Relaxed structures from a DFT study of interstitial Cu in SiGe (F-43m); an ordered alloy

They can include metastable forms, forms that only their symmetry keeps from distorting, and reference structures, such as a clean host or a free molecule. Many lattices were held, and may come from another functional. Learned potentials proposed many of the starting structures, and made any amorphous part.

A supercell with the defect (1 Cu, 108 Ge and 108 Si atoms, net moment 1 μB), relaxed in HSE06:
217
Lattice="-0.0001 0 -16.6403 16.6402 0 0.0001 0 -16.6402 0" pbc="T T T"
Ge 8.317 -13.868 -16.639
Ge 13.896 -13.896 -16.611
Ge 0.004 -11.093 -16.638
Ge 5.542 -11.092 -16.637
Ge 11.093 -11.092 -16.609
Ge 8.289 -8.29 -16.605
Ge 11.092 -5.543 -16.637
Ge 11.093 -0.004 -16.638
Si 1.387 -15.254 -15.254
Si 6.931 -15.255 -15.252
Si 4.159 -12.48 -15.251
Si 1.387 -9.706 -15.251
Si 4.158 -6.933 -15.253
Si 15.255 -6.931 -15.252
Si 1.386 -4.16 -15.253
Si 6.932 -4.159 -15.253
Si 12.48 -4.159 -15.251
Si 4.16 -1.387 -15.253
Si 9.705 -1.388 -15.252
Si 15.253 -1.388 -15.254
Si 12.476 -15.264 -15.243
Si 9.697 -12.486 -15.241
Si 15.264 -12.476 -15.243
Si 6.92 -9.709 -15.24
Si 12.487 -9.697 -15.242
Si 9.708 -6.92 -15.241
Ge 0.004 -13.868 -13.863
Ge 5.546 -13.867 -13.866
Ge 11.093 -13.869 -13.863
Ge 2.773 -11.093 -13.865
Ge 8.316 -11.092 -13.862
Ge 13.868 -11.093 -13.863
Ge 0 -8.32 -13.866
Ge 5.541 -8.318 -13.861
Ge 11.092 -8.316 -13.863
Ge 2.773 -5.547 -13.866
Ge 8.317 -5.541 -13.862
Ge 13.866 -5.546 -13.866
Ge 0 -2.774 -13.867
Ge 5.546 -2.773 -13.866
Ge 11.093 -2.773 -13.865
Ge 2.774 0 -13.867
Ge 8.32 -0.001 -13.866
Ge 13.868 -0.004 -13.863
Si 4.16 -15.254 -12.48
Si 9.705 -15.255 -12.479
Si 15.253 -15.254 -12.48
Si 1.389 -12.48 -12.478
Si 6.93 -12.48 -12.479
Si 12.479 -12.479 -12.48
Si 4.157 -9.707 -12.478
Si 9.707 -9.707 -12.48
Si 15.255 -9.706 -12.479
Si 1.387 -6.933 -12.48
Si 6.933 -6.933 -12.479
Si 12.48 -6.93 -12.479
Si 4.16 -4.16 -12.48
Si 9.706 -4.158 -12.478
Si 15.254 -4.16 -12.48
Si 1.387 -1.387 -12.48
Si 6.933 -1.387 -12.48
Si 12.479 -1.389 -12.478
Ge 2.773 -13.867 -11.093
Ge 8.319 -13.867 -11.093
Ge 13.867 -13.867 -11.093
Ge 0.002 -11.093 -11.094
Ge 5.544 -11.093 -11.093
Ge 11.093 -11.093 -11.093
Ge 2.774 -8.321 -11.093
Ge 8.32 -8.32 -11.093
Ge 13.867 -8.319 -11.094
Ge 0.001 -5.546 -11.094
Ge 5.546 -5.547 -11.092
Ge 11.093 -5.545 -11.093
Ge 2.774 -2.773 -11.093
Ge 8.32 -2.774 -11.093
Ge 13.867 -2.773 -11.093
Ge 0 0 -11.094
Ge 5.547 -0.001 -11.094
Ge 11.093 -0.002 -11.093
Si 1.387 -15.254 -9.707
Si 6.932 -15.254 -9.708
Si 12.48 -15.256 -9.708
Si 4.158 -12.48 -9.709
Si 9.706 -12.48 -9.707
Si 15.256 -12.481 -9.708
Si 1.389 -9.707 -9.709
Si 6.931 -9.706 -9.707
Si 12.48 -9.707 -9.707
Si 4.16 -6.933 -9.707
Si 9.706 -6.931 -9.707
Si 15.254 -6.932 -9.708
Si 1.387 -4.16 -9.707
Si 6.933 -4.16 -9.707
Si 12.479 -4.158 -9.709
Si 4.16 -1.387 -9.707
Si 9.706 -1.389 -9.709
Si 15.254 -1.387 -9.707
Ge 0.001 -13.867 -8.321
Ge 5.542 -13.868 -8.324
Ge 11.092 -13.87 -8.325
Ge 2.774 -11.093 -8.322
Ge 8.318 -11.094 -8.323
Ge 13.87 -11.093 -8.325
Ge 0.006 -8.318 -8.326
Ge 5.546 -8.32 -8.32
Ge 11.095 -8.318 -8.323
Ge 2.774 -5.547 -8.32
Ge 8.321 -5.546 -8.321
Ge 13.868 -5.542 -8.324
Ge 0.001 -2.773 -8.32
Ge 5.547 -2.775 -8.32
Ge 11.093 -2.774 -8.322
Ge 2.773 -0.001 -8.32
Ge 8.318 -0.005 -8.326
Ge 13.867 -0.001 -8.321
Si 4.159 -15.254 -6.934
Si 9.709 -15.267 -6.947
Si 15.256 -15.255 -6.936
Si 1.388 -12.481 -6.937
Si 6.923 -12.479 -6.944
Si 12.488 -12.487 -6.947
Si 4.159 -9.706 -6.936
Si 9.698 -9.698 -6.945
Si 15.267 -9.709 -6.947
Si 1.387 -6.933 -6.934
Si 6.931 -6.931 -6.935
Si 12.479 -6.923 -6.944
Si 4.16 -4.16 -6.933
Si 9.706 -4.159 -6.935
Si 15.254 -4.159 -6.934
Si 1.387 -1.387 -6.934
Si 6.933 -1.388 -6.934
Si 12.48 -1.388 -6.937
Ge 8.289 -13.903 -5.578
Ge 13.868 -13.868 -5.55
Ge 0.005 -11.093 -5.551
Ge 11.094 -11.093 -5.577
Ge 13.903 -8.29 -5.578
Ge 11.093 -0.004 -5.551
Ge 2.774 -13.867 -5.547
Ge 5.544 -11.094 -5.549
Ge 2.774 -8.32 -5.546
Ge 8.318 -8.317 -5.549
Ge 0.005 -5.541 -5.549
Ge 5.546 -5.546 -5.546
Ge 11.095 -5.544 -5.549
Ge 2.774 -2.774 -5.546
Ge 8.32 -2.774 -5.546
Ge 13.867 -2.773 -5.548
Ge 0.001 -0.001 -5.547
Ge 5.541 -0.005 -5.549
Si 1.388 -15.256 -4.161
Si 6.92 -15.266 -4.158
Si 12.488 -15.265 -4.17
Si 4.16 -12.48 -4.16
Si 9.677 -12.509 -4.19
Si 15.266 -12.487 -4.17
Si 1.386 -9.707 -4.16
Si 6.922 -9.698 -4.168
Si 12.509 -9.677 -4.19
Si 4.159 -6.931 -4.16
Si 9.699 -6.922 -4.168
Si 15.266 -6.921 -4.158
Si 1.389 -4.158 -4.16
Si 6.931 -4.159 -4.16
Si 12.48 -4.16 -4.16
Si 4.158 -1.389 -4.16
Si 9.707 -1.386 -4.16
Si 15.256 -1.388 -4.161
Ge 0.004 -13.869 -2.774
Ge 5.543 -13.87 -2.774
Ge 11.093 -13.899 -2.774
Ge 2.774 -11.093 -2.773
Ge 8.291 -11.093 -2.773
Cu 11.093 -11.096 -2.776
Ge 13.898 -11.092 -2.774
Ge 0.004 -8.317 -2.775
Ge 5.544 -8.318 -2.772
Ge 11.094 -8.291 -2.774
Ge 2.773 -5.545 -2.773
Ge 8.318 -5.544 -2.772
Ge 13.87 -5.543 -2.775
Ge 0.002 -2.774 -2.773
Ge 5.544 -2.773 -2.773
Ge 11.093 -2.774 -2.774
Ge 2.774 -0.002 -2.773
Ge 8.317 -0.004 -2.774
Ge 13.869 -0.004 -2.774
Si 4.159 -15.256 -1.386
Si 9.697 -15.265 -1.379
Si 15.264 -15.264 -1.391
Si 1.387 -12.48 -1.387
Si 6.92 -12.487 -1.379
Si 12.508 -12.507 -1.359
Si 4.16 -9.707 -1.387
Si 9.678 -9.677 -1.359
Si 15.265 -9.697 -1.379
Si 1.387 -6.931 -1.386
Si 6.923 -6.923 -1.387
Si 12.487 -6.92 -1.38
Si 4.158 -4.158 -1.387
Si 9.706 -4.16 -1.387
Si 15.256 -4.159 -1.386
Si 1.389 -1.389 -1.387
Si 6.93 -1.387 -1.386
Si 12.48 -1.387 -1.387
Ge 2.774 -13.867 0
Ge 2.773 -8.32 0
Ge 13.868 -8.317 0.001
Ge 0 -5.546 0
Ge 5.542 -5.543 0.001
Ge 2.773 -2.774 0.001
Ge 8.319 -2.773 0
Ge 13.867 -2.774 0
Ge 0.004 -0.005 0.001
Ge 5.547 -0.001 0
